Relaxed structures from a DFT study of gaseous PdBr2; name: palladium dibromide

They can include metastable forms and fragments. An ion may have rearranged or come apart. Learned potentials proposed many of the starting structures.

The neutral form of PdBr2 (2 Br and 1 Pd atoms, singlet), relaxed in ωB97X-D3(BJ):
3
pbc="F F F"
Pd 0.484 0.855 0.373
Br -1.61 -0.029 0.674
Br 1.126 -0.826 -1.047

The cation of PdBr2 (2 Br and 1 Pd atoms, charge +1, doublet), relaxed in ωB97X-D3(BJ):
3
pbc="F F F"
Pd 0.898 1.189 0.389
Br -1.293 -0.169 0.454
Br 0.396 -1.02 -0.843

The anion of PdBr2 (2 Br and 1 Pd atoms, charge -1, doublet), relaxed in ωB97X-D3(BJ):
3
pbc="F F F"
Pd 0.002 -0.006 0.005
Br -2.034 0.57 1.261
Br 2.032 -0.564 -1.266
